Relaxed crystal structures

CaFe2I8 (C2/m), relaxed in r2SCAN:
{"group": "C2/m", "cell": {"a": 15.381, "b": 8.952, "c": 7.089, "beta": 93.04}, "sites": [["Ca", "2a", 0, 0, 0], ["Fe", "4i", 0.1722, 0, 0.6285], ["I", "4i", 0.1726, 0, 0.2665], ["I", "4i", 0.3271, 0, 0.7521], ["I", "8j", 0.0909, 0.2321, 0.7461]]}

CaFe2I8 (P-3m1), relaxed in r2SCAN:
{"group": "P-3m1", "cell": {"a": 8.478, "c": 7.479}, "sites": [["Ca", "1a", 0, 0, 0], ["Fe", "2d", "1/3", "2/3", 0.1271], ["I", "2d", "1/3", "2/3", 0.7967], ["I", "6i", 0.1704, 0.8296, 0.2598]]}
